Relaxed structures from a DFT study of these cases:
- B in place of one Pt atom 1.0 Å below the Si-terminated PtSi(011) surface; axes b < a < c
- B in place of one Pt atom 4.0 Å below the Si-terminated PtSi(011) surface; axes b < a < c

They can include metastable forms, forms that only their symmetry keeps from distorting, and reference structures, such as a clean host or a free molecule. Many lattices were held, and may come from another functional. Learned potentials proposed many of the starting structures, and made any amorphous part.

A slab (1 B, 31 Pt and 32 Si atoms), relaxed in rev-vdW-DF2 with the first 20 atoms held:
64
Lattice="8.9815 0 0 -1.863 8.7861 0 0 0 24.9" pbc="T T F"
Si 0.197 2.176 5.5
Si 5.962 3.749 5.5
Si 3.756 6.569 5.5
Si 0.54 8.143 5.5
Pt 2.426 1.629 6.359
Pt 6.959 1.682 6.359
Pt 5.985 6.022 6.359
Pt 1.537 6.075 6.359
Pt -0.69 4.241 6.709
Pt 3.758 4.189 6.709
Pt -1.664 8.582 6.709
Pt 2.869 8.634 6.709
Si 4.755 2.121 7.567
Si 1.539 3.695 7.567
Si -0.667 6.514 7.567
Si 5.098 8.088 7.567
Si 1.659 0.991 8.597
Si 7.425 2.565 8.597
Si 5.218 5.384 8.597
Si 2.002 6.958 8.597
Pt 3.869 0.466 9.489
Pt 8.395 0.524 9.535
Pt 2.974 4.922 9.537
Pt 7.424 4.866 9.51
Pt 0.723 3.069 9.747
Pt 5.211 3.047 9.811
Pt -0.221 7.431 9.815
Pt 4.289 7.489 9.793
Si 2.974 2.556 10.581
Si 6.531 6.952 10.615
Si 6.166 0.965 10.689
Si 0.72 5.323 10.671
Si 3.406 5.852 11.743
Si 1.19 8.636 11.724
Si -0.151 1.444 11.757
Si 6.647 4.242 11.764
Pt -0.096 3.763 12.563
Pt 4.412 3.774 12.618
Pt -1.035 8.139 12.639
Pt 3.406 8.151 12.625
Pt 2.148 1.928 12.721
Pt 5.692 6.331 12.778
Pt 6.671 1.914 12.91
Pt 1.198 6.31 12.854
Si 4.375 1.482 13.706
Si 2.132 4.182 13.653
Si -1.052 5.777 13.742
Si 5.715 8.58 13.738
Si 4.701 4.773 14.896
Si 2.45 7.573 14.929
Si 1.024 0.201 15.016
Si 7.801 2.002 15.344
Pt 1.145 2.652 15.392
Pt 5.543 2.643 15.627
Pt 4.703 7.161 15.569
B 8.024 0.046 15.747
Pt 3.319 0.85 15.739
Pt 0.246 6.915 15.67
Pt 2.473 5.202 15.759
Pt 6.913 5.236 15.824
Si 0.134 4.543 16.431
Si 5.692 0.413 16.73
Si 3.359 3.131 16.749
Si 7.064 7.417 16.876

A slab (1 B, 31 Pt and 32 Si atoms), relaxed in rev-vdW-DF2 with the first 20 atoms held:
64
Lattice="8.9815 0 0 -1.863 8.7861 0 0 0 24.9" pbc="T T F"
Si 0.197 2.176 5.5
Si 5.962 3.749 5.5
Si 3.756 6.569 5.5
Si 0.54 8.143 5.5
Pt 2.426 1.629 6.359
Pt 6.959 1.682 6.359
Pt 5.985 6.022 6.359
Pt 1.537 6.075 6.359
Pt -0.69 4.241 6.709
Pt 3.758 4.189 6.709
Pt -1.664 8.582 6.709
Pt 2.869 8.634 6.709
Si 4.755 2.121 7.567
Si 1.539 3.695 7.567
Si -0.667 6.514 7.567
Si 5.098 8.088 7.567
Si 1.659 0.991 8.597
Si 7.425 2.565 8.597
Si 5.218 5.384 8.597
Si 2.002 6.958 8.597
Pt 3.862 0.464 9.503
Pt 8.39 0.517 9.529
Pt 2.987 4.919 9.537
Pt 7.423 4.876 9.495
Pt 5.218 3.041 9.81
Pt 0.72 3.077 9.762
Pt -0.232 7.432 9.812
Pt 4.286 7.479 9.797
Si 2.978 2.561 10.586
Si 0.749 5.35 10.649
Si 6.529 6.96 10.634
Si 6.162 0.952 10.689
Si -0.173 1.407 11.749
Si 6.59 4.252 11.72
Si 1.204 8.63 11.738
Si 3.415 5.839 11.758
Pt -0.172 3.729 12.508
Pt 4.391 3.734 12.606
Pt 2.125 1.936 12.718
Pt 3.419 8.132 12.656
Pt -1.018 8.168 12.683
Pt 1.215 6.295 12.831
Pt 5.701 6.335 12.794
Pt 6.645 1.854 12.939
Si 4.334 1.411 13.704
Si 2.086 4.169 13.676
Si -1.026 5.826 13.703
Si 5.727 8.581 13.862
Si 7.873 3.058 14.853
Si 4.705 4.735 14.87
Si 0.982 0.269 15.083
Si 2.533 7.606 15.064
Pt 1.158 2.678 15.46
Pt 5.562 2.574 15.55
Pt 0.276 6.9 15.595
Pt 4.768 7.045 15.617
Pt 3.26 0.838 15.716
Pt 2.502 5.187 15.776
Pt 6.962 5.168 15.759
B 6.26 8.736 15.877
Si 6.426 0.614 16.554
Si 3.407 3.082 16.699
Si 0.241 4.617 16.714
Si 7.202 7.303 16.935

A slab (1 B, 31 Pt and 32 Si atoms), relaxed in rev-vdW-DF2 with the first 20 atoms held:
64
Lattice="8.9815 0 0 -1.863 8.7861 0 0 0 24.9" pbc="T T F"
Si 0.197 2.176 5.5
Si 5.962 3.749 5.5
Si 3.756 6.569 5.5
Si 0.54 8.143 5.5
Pt 2.426 1.629 6.359
Pt 6.959 1.682 6.359
Pt 5.985 6.022 6.359
Pt 1.537 6.075 6.359
Pt -0.69 4.241 6.709
Pt 3.758 4.189 6.709
Pt -1.664 8.582 6.709
Pt 2.869 8.634 6.709
Si 4.755 2.121 7.567
Si 1.539 3.695 7.567
Si -0.667 6.514 7.567
Si 5.098 8.088 7.567
Si 1.659 0.991 8.597
Si 7.425 2.565 8.597
Si 5.218 5.384 8.597
Si 2.002 6.958 8.597
Pt 3.868 0.461 9.512
Pt 8.385 0.521 9.506
Pt 2.985 4.928 9.538
Pt 7.422 4.868 9.512
Pt 5.21 3.044 9.807
Pt 0.728 3.081 9.781
Pt -0.236 7.433 9.785
Pt 4.296 7.478 9.814
Si 2.979 2.555 10.615
Si 0.75 5.356 10.65
Si 6.527 6.946 10.638
Si 6.158 0.952 10.692
Si -0.166 1.436 11.713
Si 6.591 4.258 11.732
Si 1.244 8.627 11.738
Si 3.428 5.855 11.768
Pt -1.012 8.155 12.546
Pt -0.168 3.717 12.552
Pt 4.393 3.75 12.594
Pt 3.426 8.143 12.691
Pt 2.131 1.92 12.788
Pt 1.214 6.285 12.832
Pt 5.729 6.357 12.822
Pt 6.652 1.871 12.921
Si 4.38 1.449 13.734
Si 2.094 4.158 13.687
Si -1.009 5.836 13.707
Si 5.812 8.652 13.932
Si 1.31 0.191 14.789
Si 7.849 3.125 14.862
Si 4.697 4.719 14.883
Si 2.538 7.56 15.107
Pt 4.812 7.087 15.548
Pt 1.062 2.602 15.612
Pt 5.588 2.585 15.626
Pt 3.339 0.85 15.742
Pt 0.29 6.878 15.666
B 8.715 0.858 15.798
Pt 2.46 5.123 15.791
Pt 6.965 5.22 15.769
Si 6.812 0.647 16.283
Si 7.045 7.644 16.553
Si 3.415 3.077 16.737
Si 0.184 4.618 16.789

A slab (1 B, 31 Pt and 32 Si atoms), relaxed in rev-vdW-DF2 with the first 20 atoms held:
64
Lattice="8.9815 0 0 -1.863 8.7861 0 0 0 24.9" pbc="T T F"
Si 0.197 2.176 5.5
Si 5.962 3.749 5.5
Si 3.756 6.569 5.5
Si 0.54 8.143 5.5
Pt 2.426 1.629 6.359
Pt 6.959 1.682 6.359
Pt 5.985 6.022 6.359
Pt 1.537 6.075 6.359
Pt -0.69 4.241 6.709
Pt 3.758 4.189 6.709
Pt -1.664 8.582 6.709
Pt 2.869 8.634 6.709
Si 4.755 2.121 7.567
Si 1.539 3.695 7.567
Si -0.667 6.514 7.567
Si 5.098 8.088 7.567
Si 1.659 0.991 8.597
Si 7.425 2.565 8.597
Si 5.218 5.384 8.597
Si 2.002 6.958 8.597
Pt 3.885 0.471 9.459
Pt 8.377 0.508 9.494
Pt 2.964 4.906 9.478
Pt 7.406 4.866 9.579
Pt 0.698 3.053 9.791
Pt 5.208 3.069 9.766
Pt -0.23 7.423 9.766
Pt 4.305 7.448 9.839
Si 2.989 2.58 10.585
Si 0.765 5.345 10.623
Si 6.168 0.978 10.678
Si 6.531 6.964 10.668
Si 1.211 8.687 11.645
Si -0.175 1.417 11.738
Si 3.476 5.826 11.711
Si 6.58 4.572 11.898
Pt -0.912 8.25 12.546
Pt -0.209 3.717 12.583
Pt 4.461 3.83 12.63
Pt 3.337 8.104 12.569
B 6.554 6.624 12.663
Pt 2.191 1.977 12.763
Pt 1.229 6.224 12.817
Pt 6.691 1.752 12.905
Si 4.398 1.435 13.689
Si 2.108 4.159 13.721
Si 5.452 7.924 13.708
Si -0.979 5.817 13.778
Si 1.196 0.245 14.842
Si 7.961 3.035 14.865
Si 4.76 4.623 14.936
Si 2.556 7.446 14.889
Pt 7.883 0.645 15.549
Pt 5.688 2.477 15.615
Pt 1.256 2.574 15.556
Pt 0.27 6.901 15.612
Pt 3.428 0.76 15.762
Pt 2.501 5.136 15.846
Pt 7.003 5.114 15.821
Pt 4.777 6.897 15.815
Si 5.658 0.246 16.728
Si 0.269 4.586 16.742
Si 7.053 7.467 16.735
Si 3.481 3.037 16.76
